Relaxed crystal structures

Co2TiO4 (Fd-3m), relaxed in r2SCAN+rVV10:
{"group": "Fd-3m", "origin": 2, "cell": {"a": 8.385}, "sites": [["Ti", "8a", 0.125, 0.125, 0.125], ["Co", "16d", 0.5, 0.5, 0.5], ["O", "32e", 0.2517, 0.2517, 0.2517]]}

Co3V2O8 (R-3m), relaxed in r2SCAN+rVV10:
{"group": "R-3m", "cell": {"a": 5.879, "c": 13.928}, "sites": [["Co", "9e", 0.5, 0, 0], ["V", "6c", 0, 0, 0.1224], ["O", "6c", 0, 0, 0.2517], ["O", "18h", 0.1575, 0.8425, 0.08]]}

Co3(AsO4)2 (R-3m), relaxed in r2SCAN+rVV10:
{"group": "R-3m", "cell": {"a": 5.899, "c": 13.714}, "sites": [["Co", "9e", 0.5, 0, 0], ["As", "6c", 0, 0, 0.1186], ["O", "6c", 0, 0, 0.2449], ["O", "18h", 0.1591, 0.8409, 0.0822]]}

Co2VO4 (Fd-3m), relaxed in r2SCAN+rVV10:
{"group": "Fd-3m", "origin": 2, "cell": {"a": 8.272}, "sites": [["V", "8a", 0.125, 0.125, 0.125], ["Co", "16d", 0.5, 0.5, 0.5], ["O", "32e", 0.2468, 0.2468, 0.2468]]}

Co2VO4 (I41/amd), relaxed in r2SCAN+rVV10:
{"group": "I4_1/amd", "origin": 2, "cell": {"a": 5.872, "c": 8.177}, "sites": [["Co", "8c", 0, 0, 0], ["V", "4b", 0, 0.25, 0.375], ["O", "16h", 0, 0.0058, 0.2524]]}

LiCo2O4 (Fd-3m), relaxed in r2SCAN+rVV10:
{"group": "Fd-3m", "origin": 2, "cell": {"a": 7.899}, "sites": [["Li", "8a", 0.125, 0.125, 0.125], ["Co", "16d", 0.5, 0.5, 0.5], ["O", "32e", 0.2631, 0.2631, 0.2631]]}
